Relaxed structures from a DFT study of one Cl2 molecule in amorphous SiO2 of low density

They can include metastable forms, forms that only their symmetry keeps from distorting, and reference structures, such as a clean host or a free molecule. Many lattices were held, and may come from another functional. Learned potentials proposed many of the starting structures, and made any amorphous part.

A cell of the film (72 O and 36 Si atoms), relaxed in r2SCAN+rVV10:
108
Lattice="12.5069 0.0057 0.1266 0.0006 11.9632 -0.1631 0.1262 -0.1593 12.4645" pbc="T T T"
O 10.311 1.186 0.106
Si 12.242 10.349 0.176
O 6.237 5.523 0.27
O 3.637 3.167 0.635
Si 6.972 1.172 0.677
Si 3.822 1.567 0.72
Si 7.486 6.399 0.804
O 0.576 11.526 0.802
O 5.387 1.222 1.103
O 3.249 5.662 1.139
Si 2.482 7.081 1.13
Si 12.105 5.765 1.187
O 0.89 6.729 1.201
O 11.23 9.576 1.179
Si 9.766 1.122 1.649
O 8.537 5.437 1.569
O 2.813 0.921 1.788
O 8.147 1.342 1.779
O 10.866 6.565 1.854
O 7.04 7.555 1.863
O 12.252 4.356 1.988
Si 1.589 11.911 2.016
O 10.133 11.683 2.218
O 10.517 2.321 2.399
O 2.963 8.008 2.351
Si 10.278 10.076 2.398
O 8.79 9.429 2.467
O 2.217 10.541 2.578
Si 9.625 5.918 2.683
Si 11.271 3.587 3.029
Si 7.916 8.2 3.074
O 0.74 0.732 3.301
Si 2.402 9.145 3.352
O 10.158 4.659 3.538
O 8.95 7.053 3.611
O 11.045 9.606 3.732
O 0.977 8.608 3.874
O 12.189 3.074 4.236
O 6.933 8.597 4.287
Si 0.325 1.662 4.544
O 3.404 9.37 4.585
Si 12.156 9.082 4.765
O 11.729 0.881 5.535
O 1.593 2.011 5.476
O 11.645 7.82 5.631
O 12.51 10.338 5.745
O 9.97 10.995 5.818
Si 6.793 8.948 5.862
O 7.413 10.433 6.07
Si 3.727 9.515 6.156
Si 11.459 11.496 6.188
O 5.253 9.001 6.339
O 3.483 11.05 6.633
O 7.671 7.906 6.773
Si 8.752 10.849 6.855
Si 1.747 2.442 7.025
O 2.735 8.606 7.035
O 1.85 4.034 7.198
Si 11.71 7.272 7.156
O 12.293 5.755 7.256
O 3.034 1.611 7.557
O 10.189 7.295 7.689
O 8.577 0.293 7.767
O 11.542 11.769 7.784
O 0.456 2.005 7.912
Si 8.816 8.106 7.928
O 0.243 8.195 7.898
O 9.132 9.698 7.942
Si 3.001 0.046 8.003
Si 1.039 5.174 8.002
O 2.099 6.381 8.219
Si 1.842 7.986 8.211
O 1.508 11.688 8.413
Si 0.143 0.615 8.681
O 3.999 11.8 9.063
Si 8.384 0.471 9.348
O 0.495 4.61 9.441
O 8.287 7.631 9.364
O 7.91 1.997 9.55
O 2.291 8.635 9.641
O 7.294 11.332 9.667
O 9.69 0.174 10.213
O 12.131 0.947 10.311
O 5.463 1.65 10.39
O 6.62 4.105 10.38
O 6.111 6.712 10.495
Si 4.53 0.342 10.631
Si 6.811 2.526 10.596
O 0.998 6.752 10.742
Si 7.446 7.625 10.72
Si 0.695 5.183 10.94
Si 1.807 8.092 11.096
Si 6.797 10.694 11.073
O 5.219 10.996 11.129
Si 10.928 0.29 11.209
O 4.294 4.853 11.217
Si 5.841 5.272 11.19
O 7.08 9.129 11.159
O 11.457 10.794 11.46
O 3.46 0.81 11.744
O 1.855 4.347 11.72
O 0.883 9.166 11.836
O 8.269 6.946 11.95
O 7.328 2.235 12.101
O 11.944 5.191 12.096
O 2.945 7.685 12.183
O 7.45 11.525 12.304
Si 3.314 4.393 12.421

A cell of the film with one added Cl2 (2 Cl, 72 O and 36 Si atoms), relaxed in r2SCAN+rVV10:
110
Lattice="12.318 -0.1508 -0.2036 -0.1481 12.188 0.2682 -0.2065 0.2695 12.4608" pbc="T T T"
O 3.629 2.752 0.291
O 5.878 11.704 0.32
Si 11.787 1.927 0.437
O 5.233 9.148 0.437
O 9.288 11.207 0.507
Si 12.051 7.125 0.592
O 1.071 2.355 0.73
O 6.132 2.015 0.82
O 3.43 11.03 0.827
Si 5.065 3.236 0.859
O 10.882 3.178 0.851
Si 10.45 4.706 1.023
O 11.817 5.584 1.033
Si 4.271 7.987 1.042
Si 10.818 11.347 1.05
O 11.314 0.655 1.342
O 5.169 6.964 1.877
O 3.224 8.731 2.048
O 0.006 8.111 2.123
Si 2.848 10.314 2.155
O 11.054 10.252 2.21
O 1.252 10.466 2.163
O 4.941 3.709 2.384
O 9.609 4.841 2.388
Si 0.07 9.56 2.791
O 7.558 6.516 2.863
Si 6.015 6.88 3.239
Si 8.421 5.23 3.381
O 3.419 10.98 3.509
O 7.367 3.995 3.55
Si 5.746 4.067 3.732
O 5.42 5.625 4.109
O 5.916 8.244 4.107
O 0.346 9.263 4.344
Cl 2.616 5.874 4.574
O 3.529 1.001 4.66
O 9.098 5.645 4.794
O 5.257 3.064 4.873
Cl 0.666 5.861 4.973
Si 3.091 11.603 4.968
O 1.549 11.298 5.425
Si 4.282 2.046 5.641
O 9.958 8.073 5.597
Si 6.341 8.492 5.664
Si 0.965 9.8 5.734
Si 8.967 6.8 5.9
O 7.07 9.924 5.871
O 7.42 7.321 6.007
O 4.033 10.844 6.059
O 2.251 8.954 6.304
O 3.176 2.92 6.448
O 9.588 10.55 6.455
O 7.678 0.135 6.619
O 5.192 1.139 6.612
O 4.972 8.454 6.561
O 12.04 9.587 6.563
Si 10.474 9.198 6.678
Si 3.719 9.458 6.859
Si 8.04 10.772 6.864
O 9.438 6.188 7.336
Si 6.424 0.666 7.514
Si 2.895 3.034 8.032
O 10.184 8.546 8.146
O 7.921 10.224 8.39
O 1.882 1.857 8.464
O 6.806 1.925 8.476
O 2.257 4.453 8.518
O 3.622 9.702 8.453
Si 9.389 7.198 8.607
O 4.322 2.818 8.752
O 5.818 11.617 8.76
O 7.798 7.407 8.872
Si 5.745 2.646 9.471
Si 6.777 10.521 9.496
O 2.175 11.608 9.54
Si 1.6 0.803 9.646
O 0.016 0.453 9.664
Si 3.061 10.305 9.841
O 6.13 9.098 9.917
O 6.31 4.079 9.976
Si 2.374 5.026 10.039
O 10.013 6.676 10.002
O 1.872 6.551 10.198
Si 6.958 7.743 10.209
O 3.921 5.009 10.415
O 9.629 12.271 10.479
O 5.908 6.617 10.617
O 2.194 9.153 10.578
Si 11.302 0.36 10.674
O 5.444 1.716 10.763
Si 5.436 5.121 10.878
O 4.217 10.826 10.854
O 7.402 11.064 10.873
O 2.056 1.438 11.082
O 1.614 4.04 11.082
O 11.304 1.846 11.335
Si 2.035 7.724 11.307
O 8.06 7.811 11.408
Si 9.45 6.984 11.506
Si 8.454 12.047 11.58
O 7.843 1.239 11.714
Si 1.998 2.77 12.032
Si 6.267 1.27 12.082
O 11.522 11.48 12.14
O 0.727 7.724 12.223
O 9.313 5.556 12.274
O 3.306 7.472 12.301
O 10.488 7.912 12.326
O 5.485 4.717 12.44
Si 4.547 10.893 12.43

A cell of the film with one added Cl2 (2 Cl, 72 O and 36 Si atoms), relaxed in r2SCAN+rVV10:
110
Lattice="12.318 -0.1508 -0.2036 -0.1481 12.188 0.2682 -0.2065 0.2695 12.4608" pbc="T T T"
O 3.644 2.747 0.286
O 5.9 11.714 0.285
Si 11.792 1.936 0.429
O 5.248 9.159 0.442
O 9.308 11.193 0.495
Si 12.047 7.137 0.585
O 1.08 2.348 0.726
O 6.16 2.028 0.793
Si 5.08 3.235 0.85
O 10.895 3.193 0.841
O 3.46 11.051 0.852
Si 10.448 4.715 1.026
O 11.81 5.601 1.041
Si 4.285 7.999 1.047
Si 10.83 11.356 1.05
O 11.303 0.671 1.341
O 5.176 6.966 1.874
O 0.02 8.132 2.106
O 3.246 8.746 2.064
Si 2.874 10.329 2.173
O 11.076 10.271 2.218
O 1.278 10.481 2.193
O 4.949 3.696 2.376
O 9.614 4.833 2.395
Si 0.086 9.569 2.795
O 7.561 6.508 2.86
Cl 8.246 0.448 3.192
Si 6.017 6.867 3.242
Si 8.421 5.221 3.383
O 7.373 3.98 3.541
O 3.445 10.999 3.531
Cl 6.21 12.027 3.54
Si 5.753 4.058 3.726
O 5.426 5.611 4.102
O 5.918 8.233 4.109
O 0.351 9.239 4.345
O 3.493 1.01 4.687
O 9.086 5.631 4.802
O 5.264 3.049 4.862
Si 3.078 11.61 4.992
O 1.534 11.286 5.42
Si 4.284 2.051 5.644
O 9.942 8.067 5.601
Si 6.34 8.48 5.666
Si 0.96 9.786 5.737
Si 8.958 6.788 5.905
O 7.077 9.904 5.881
O 7.409 7.302 6.015
O 4.018 10.852 6.083
O 2.251 8.947 6.307
O 3.192 2.95 6.445
O 9.592 10.55 6.452
O 7.675 0.132 6.61
O 5.183 1.138 6.618
O 4.967 8.454 6.558
O 12.035 9.569 6.562
Si 10.465 9.19 6.677
Si 3.717 9.454 6.867
Si 8.042 10.771 6.858
O 9.43 6.183 7.344
Si 6.427 0.673 7.509
Si 2.91 3.048 8.031
O 10.178 8.544 8.147
O 7.927 10.23 8.387
O 1.904 1.862 8.456
O 6.819 1.944 8.451
O 2.26 4.459 8.523
O 3.624 9.689 8.462
Si 9.38 7.197 8.61
O 4.338 2.838 8.746
O 5.827 11.632 8.768
O 7.791 7.412 8.875
Si 5.767 2.666 9.455
Si 6.786 10.529 9.493
O 2.185 11.612 9.526
Si 1.617 0.81 9.637
O 0.033 0.462 9.66
Si 3.06 10.306 9.843
O 6.128 9.111 9.915
O 6.326 4.101 9.966
Si 2.382 5.03 10.044
O 10.004 6.678 10.007
O 1.886 6.556 10.201
Si 6.952 7.755 10.211
O 3.929 5.006 10.417
O 9.653 12.261 10.472
O 5.897 6.633 10.619
O 2.182 9.162 10.578
Si 11.321 0.365 10.672
O 5.475 1.73 10.742
Si 5.444 5.13 10.876
O 4.208 10.826 10.863
O 7.422 11.061 10.867
O 2.073 1.441 11.074
O 1.621 4.043 11.088
O 11.311 1.854 11.328
Si 2.037 7.732 11.309
O 8.053 7.821 11.411
Si 9.443 6.994 11.509
Si 8.476 12.042 11.571
O 7.873 1.239 11.701
Si 2.01 2.769 12.03
Si 6.295 1.28 12.06
O 11.548 11.497 12.149
O 0.721 7.719 12.212
O 9.306 5.568 12.283
O 3.305 7.496 12.308
O 10.483 7.924 12.324
O 5.493 4.725 12.437
Si 4.561 10.904 12.432

A cell of the film with one added Cl2 (2 Cl, 72 O and 36 Si atoms), relaxed in r2SCAN+rVV10:
110
Lattice="12.318 -0.1508 -0.2036 -0.1481 12.188 0.2682 -0.2065 0.2695 12.4608" pbc="T T T"
O 3.633 2.754 0.291
O 5.885 11.704 0.331
Si 11.79 1.926 0.442
O 5.238 9.15 0.44
O 9.29 11.2 0.504
Si 12.053 7.125 0.587
O 1.075 2.358 0.734
O 6.133 2.015 0.828
O 3.432 11.032 0.828
Si 5.066 3.237 0.866
O 10.882 3.175 0.858
Si 10.451 4.705 1.019
O 11.821 5.582 1.025
Si 4.276 7.99 1.047
Si 10.819 11.344 1.053
O 11.325 0.65 1.344
O 5.169 6.964 1.88
O 0.01 8.108 2.12
O 3.23 8.736 2.055
O 11.056 10.248 2.211
Si 2.852 10.319 2.157
O 1.255 10.465 2.167
O 4.931 3.707 2.39
O 9.613 4.855 2.382
Si 0.073 9.556 2.79
O 7.559 6.521 2.859
Si 6.016 6.876 3.245
Cl 8.459 0.572 3.271
Si 8.419 5.231 3.374
O 7.368 3.991 3.526
O 3.423 10.993 3.507
Si 5.75 4.07 3.731
O 5.43 5.622 4.113
O 5.916 8.246 4.105
Cl 9.763 1.66 4.288
O 0.352 9.251 4.343
O 3.528 1.01 4.666
O 9.082 5.64 4.795
O 5.271 3.061 4.874
Si 3.091 11.613 4.967
O 1.546 11.303 5.414
Si 4.292 2.051 5.644
O 9.957 8.074 5.591
Si 6.34 8.499 5.661
Si 0.964 9.806 5.731
Si 8.965 6.801 5.895
O 7.063 9.936 5.864
O 7.421 7.333 6.01
O 4.03 10.854 6.06
O 2.252 8.963 6.303
O 9.585 10.553 6.447
O 3.191 2.933 6.452
O 7.68 0.141 6.625
O 5.194 1.142 6.62
O 4.97 8.464 6.558
O 12.037 9.592 6.556
Si 10.47 9.201 6.67
Si 3.72 9.468 6.86
Si 8.037 10.778 6.857
O 9.434 6.191 7.333
Si 6.426 0.669 7.521
Si 2.904 3.036 8.037
O 10.18 8.551 8.139
O 7.917 10.221 8.381
O 1.887 1.858 8.461
O 6.809 1.928 8.482
O 2.264 4.453 8.525
O 3.625 9.709 8.454
Si 9.386 7.202 8.602
O 4.326 2.817 8.762
O 5.818 11.618 8.763
O 7.796 7.407 8.873
Si 5.75 2.645 9.481
Si 6.78 10.52 9.493
O 2.179 11.613 9.545
Si 1.603 0.808 9.646
O 0.02 0.457 9.666
Si 3.068 10.311 9.844
O 6.132 9.099 9.921
O 6.314 4.079 9.986
Si 2.38 5.028 10.046
O 10.015 6.681 9.996
O 1.883 6.555 10.199
Si 6.958 7.743 10.211
O 3.926 5.003 10.426
O 9.633 12.273 10.479
O 5.906 6.618 10.62
O 2.202 9.157 10.579
Si 11.306 0.361 10.677
O 5.449 1.714 10.771
Si 5.44 5.12 10.887
O 4.224 10.832 10.858
O 7.406 11.066 10.869
O 2.058 1.445 11.081
O 1.613 4.046 11.088
O 11.309 1.847 11.339
Si 2.041 7.729 11.308
O 8.06 7.807 11.409
Si 9.452 6.982 11.501
Si 8.458 12.048 11.579
O 7.847 1.239 11.72
Si 2 2.775 12.035
Si 6.272 1.271 12.091
O 11.522 11.478 12.142
O 0.727 7.727 12.216
O 9.319 5.55 12.264
O 3.307 7.478 12.307
O 10.488 7.91 12.324
O 5.491 4.718 12.45
Si 4.552 10.896 12.434

A cell of the film with one added Cl2 (2 Cl, 72 O and 36 Si atoms), relaxed in r2SCAN+rVV10:
110
Lattice="12.318 -0.1508 -0.2036 -0.1481 12.188 0.2682 -0.2065 0.2695 12.4608" pbc="T T T"
O 3.635 2.745 0.298
O 5.886 11.701 0.317
Si 11.789 1.931 0.425
O 5.237 9.148 0.447
O 9.288 11.203 0.494
Si 12.05 7.136 0.598
O 1.075 2.349 0.73
O 6.14 2.01 0.821
O 10.89 3.187 0.837
O 3.437 11.035 0.834
Si 5.071 3.229 0.866
Si 10.452 4.712 1.021
O 11.817 5.594 1.037
Si 4.272 7.989 1.05
Si 10.816 11.35 1.039
O 11.306 0.66 1.322
O 5.159 6.957 1.883
O 0.006 8.12 2.131
O 3.225 8.737 2.057
Si 2.849 10.32 2.159
O 11.052 10.259 2.203
O 1.253 10.474 2.166
O 4.951 3.695 2.393
O 9.614 4.84 2.387
O 7.554 6.503 2.849
Si 0.067 9.572 2.792
Si 6.013 6.865 3.242
Si 8.425 5.227 3.379
O 3.414 10.988 3.516
O 7.384 3.977 3.551
Si 5.761 4.06 3.739
O 5.436 5.611 4.115
O 5.918 8.235 4.102
Cl 10.009 1.56 4.323
O 0.346 9.276 4.348
Cl 11.762 0.669 4.625
O 3.523 1.013 4.668
O 9.088 5.652 4.794
O 5.277 3.051 4.879
Si 3.095 11.615 4.973
O 1.549 11.314 5.437
Si 4.285 2.054 5.649
O 9.958 8.081 5.596
Si 6.34 8.496 5.657
Si 0.959 9.812 5.74
Si 8.968 6.807 5.9
O 7.06 9.934 5.853
O 7.423 7.334 6.014
O 4.032 10.854 6.064
O 2.25 8.967 6.301
O 3.186 2.944 6.449
O 9.578 10.557 6.45
O 7.664 0.139 6.619
O 5.176 1.139 6.629
O 4.969 8.461 6.553
O 12.035 9.597 6.568
Si 10.466 9.208 6.677
Si 3.72 9.465 6.86
Si 8.027 10.778 6.853
O 9.437 6.197 7.338
Si 6.415 0.668 7.522
Si 2.899 3.043 8.035
O 10.176 8.559 8.145
O 7.904 10.218 8.374
O 1.891 1.858 8.456
O 6.804 1.928 8.48
O 2.257 4.457 8.528
O 3.623 9.701 8.453
Si 9.386 7.207 8.608
O 4.324 2.829 8.757
O 5.81 11.619 8.768
O 7.795 7.406 8.878
Si 5.747 2.65 9.477
Si 6.772 10.518 9.491
O 2.183 11.612 9.536
Si 1.606 0.807 9.64
O 0.023 0.455 9.655
Si 3.062 10.306 9.842
O 6.125 9.098 9.921
O 6.313 4.082 9.986
Si 2.377 5.03 10.049
O 10.016 6.692 10.004
O 1.87 6.553 10.208
Si 6.957 7.746 10.216
O 3.925 5.016 10.423
O 9.634 12.277 10.469
O 5.912 6.619 10.632
O 2.19 9.156 10.574
Si 11.307 0.365 10.665
O 5.442 1.717 10.765
Si 5.439 5.122 10.889
O 4.216 10.821 10.861
O 7.409 11.062 10.861
O 2.063 1.441 11.076
O 1.62 4.042 11.093
O 11.315 1.853 11.321
Si 2.033 7.731 11.312
O 8.062 7.822 11.412
Si 9.452 6.996 11.508
Si 8.459 12.048 11.568
O 7.846 1.239 11.703
Si 2.004 2.767 12.035
Si 6.272 1.268 12.08
O 11.523 11.482 12.13
O 0.726 7.738 12.229
O 9.316 5.566 12.273
O 3.304 7.482 12.305
O 10.487 7.924 12.331
O 5.486 4.714 12.45
Si 4.551 10.892 12.435

A cell of the film with one added Cl2 (2 Cl, 72 O and 36 Si atoms), relaxed in r2SCAN+rVV10:
110
Lattice="12.318 -0.1508 -0.2036 -0.1481 12.188 0.2682 -0.2065 0.2695 12.4608" pbc="T T T"
O 5.7 4.426 0.019
O 3.639 2.716 0.32
Si 11.784 1.903 0.423
O 5.248 9.109 0.436
O 5.917 11.643 0.368
O 9.283 11.153 0.481
Si 12.068 7.121 0.586
O 1.072 2.312 0.738
O 6.143 1.979 0.848
O 10.897 3.17 0.828
O 3.446 11.003 0.81
Si 5.076 3.204 0.886
Si 10.467 4.698 0.996
O 11.835 5.577 1.021
Si 4.276 7.963 1.047
Si 10.807 11.32 1.037
O 11.281 0.637 1.322
O 5.163 6.936 1.882
O 0.021 8.102 2.122
O 3.236 8.721 2.053
Si 2.864 10.306 2.148
O 11.062 10.238 2.205
O 1.267 10.459 2.162
O 4.958 3.693 2.403
O 9.617 4.837 2.353
O 7.57 6.515 2.826
Si 0.083 9.553 2.787
Si 6.032 6.871 3.231
Si 8.441 5.241 3.357
O 3.44 10.992 3.493
O 7.399 3.997 3.552
Si 5.776 4.07 3.74
O 5.458 5.624 4.112
O 5.946 8.252 4.077
O 0.363 9.256 4.342
O 3.545 1.022 4.653
O 9.134 5.694 4.751
O 5.267 3.059 4.863
Si 3.106 11.627 4.946
O 1.561 11.317 5.389
Si 4.308 2.049 5.647
O 10.029 8.12 5.566
Si 6.389 8.55 5.618
Si 0.993 9.819 5.718
O 7.105 9.993 5.796
Si 9.031 6.851 5.858
O 7.498 7.414 5.977
O 4.042 10.894 6.056
O 2.292 8.978 6.273
O 3.207 2.909 6.475
O 5.025 8.53 6.527
O 9.623 10.582 6.452
O 7.713 0.15 6.647
O 5.228 1.151 6.616
O 12.084 9.622 6.566
Si 10.516 9.234 6.669
Si 3.751 9.498 6.842
Si 8.067 10.788 6.842
Cl 6.888 4.556 7.057
Cl 5.219 5.57 7.334
O 9.522 6.231 7.287
Si 6.429 0.629 7.53
Si 2.913 3 8.059
O 10.211 8.579 8.132
O 7.918 10.177 8.343
O 3.637 9.698 8.439
O 1.873 1.834 8.464
O 6.805 1.82 8.571
O 2.283 4.421 8.55
Si 9.437 7.212 8.578
O 5.801 11.538 8.707
O 4.315 2.737 8.809
O 7.839 7.363 8.846
Si 5.732 2.556 9.539
Si 6.777 10.466 9.457
O 2.208 11.597 9.555
O 0.03 0.413 9.665
Si 1.61 0.782 9.651
Si 3.093 10.291 9.84
O 6.146 9.037 9.888
O 10.068 6.691 9.973
O 6.311 3.974 10.064
Si 2.396 5 10.069
O 1.89 6.527 10.204
Si 6.992 7.693 10.182
O 3.941 4.989 10.451
O 9.634 12.245 10.468
O 5.974 6.547 10.616
O 2.229 9.132 10.568
Si 11.307 0.333 10.666
O 5.407 1.624 10.821
O 7.397 11.041 10.826
Si 5.459 5.071 10.912
O 4.26 10.796 10.852
O 2.063 1.422 11.086
O 1.63 4.024 11.116
O 11.315 1.823 11.318
Si 2.053 7.709 11.304
O 8.097 7.804 11.374
Si 9.489 6.982 11.476
Si 8.449 12.01 11.557
O 7.842 1.198 11.716
Si 6.275 1.217 12.124
Si 2.009 2.742 12.052
O 11.523 11.457 12.137
O 9.349 5.547 12.232
O 0.742 7.727 12.215
O 3.313 7.448 12.306
O 10.508 7.909 12.318
Si 4.575 10.857 12.433

A cell of the film with one added Cl2 (2 Cl, 72 O and 36 Si atoms), relaxed in r2SCAN+rVV10:
110
Lattice="12.318 -0.1508 -0.2036 -0.1481 12.188 0.2682 -0.2065 0.2695 12.4608" pbc="T T T"
O 5.656 4.455 0.008
O 3.604 2.751 0.334
Si 11.755 1.93 0.432
O 5.867 11.677 0.376
O 5.21 9.136 0.466
O 9.243 11.205 0.496
Si 12.042 7.139 0.601
O 1.04 2.352 0.737
O 10.863 3.191 0.844
O 3.399 11.027 0.813
O 6.107 2.013 0.858
Si 5.043 3.241 0.894
Si 10.434 4.721 0.996
O 11.803 5.598 1.041
Si 10.772 11.35 1.046
Si 4.231 7.985 1.058
O 11.265 0.661 1.334
O 5.095 6.956 1.914
O 3.172 8.74 2.046
O -0.012 8.129 2.133
Si 2.818 10.329 2.151
O 11.019 10.261 2.21
O 1.222 10.495 2.176
O 9.559 4.872 2.334
O 4.937 3.74 2.409
O 7.507 6.544 2.831
Si 0.042 9.58 2.797
Si 5.973 6.89 3.258
Si 8.402 5.284 3.355
O 3.412 10.999 3.495
O 7.369 4.036 3.572
Si 5.746 4.094 3.759
O 5.892 8.268 4.109
O 5.413 5.642 4.151
O 0.324 9.281 4.351
O 3.525 1.02 4.665
O 9.129 5.768 4.72
O 5.245 3.057 4.862
Si 3.091 11.624 4.955
O 1.546 11.327 5.404
O 9.969 8.187 5.568
Si 4.276 2.061 5.653
Si 6.343 8.539 5.653
Si 0.962 9.836 5.727
O 7.066 9.977 5.843
Si 9.003 6.893 5.855
O 7.451 7.398 5.996
O 4.027 10.868 6.053
O 2.249 8.98 6.285
O 3.175 2.938 6.467
O 9.584 10.632 6.469
O 5.173 1.162 6.642
Cl 8.706 3.184 6.625
O 4.982 8.494 6.569
O 12.048 9.663 6.569
O 7.647 0.151 6.653
Si 10.479 9.284 6.676
Si 3.714 9.483 6.857
Si 8.025 10.8 6.867
Cl 7.177 4.391 6.955
O 9.528 6.284 7.277
Si 6.375 0.632 7.548
Si 2.871 3.026 8.051
O 10.189 8.628 8.141
O 7.9 10.209 8.378
O 1.844 1.853 8.462
O 2.239 4.446 8.54
O 3.59 9.712 8.45
O 6.747 1.809 8.602
Si 9.429 7.251 8.575
O 5.755 11.535 8.721
O 4.281 2.79 8.796
O 7.829 7.391 8.842
Si 5.683 2.579 9.546
Si 6.745 10.485 9.48
O 2.174 11.622 9.57
O -0.006 0.445 9.673
Si 1.576 0.809 9.658
O 6.124 9.051 9.902
Si 3.053 10.31 9.851
O 10.062 6.727 9.967
O 6.282 3.996 10.053
Si 2.368 5.035 10.054
O 1.854 6.557 10.202
Si 6.981 7.712 10.181
O 3.921 5.035 10.409
O 9.592 12.276 10.477
O 5.965 6.561 10.598
O 2.181 9.159 10.582
Si 11.267 0.36 10.674
O 5.339 1.667 10.838
O 7.356 11.067 10.85
Si 5.431 5.095 10.9
O 4.225 10.805 10.864
O 2.03 1.457 11.088
O 1.617 4.06 11.114
O 11.276 1.849 11.329
Si 2.021 7.73 11.31
O 8.084 7.821 11.373
Si 9.478 7.003 11.469
Si 8.407 12.047 11.567
O 7.787 1.233 11.711
Si 6.222 1.251 12.13
Si 1.981 2.778 12.054
O 11.482 11.481 12.142
O 9.339 5.562 12.212
O 0.722 7.734 12.237
O 3.292 7.472 12.3
O 10.488 7.929 12.323
Si 4.533 10.88 12.446
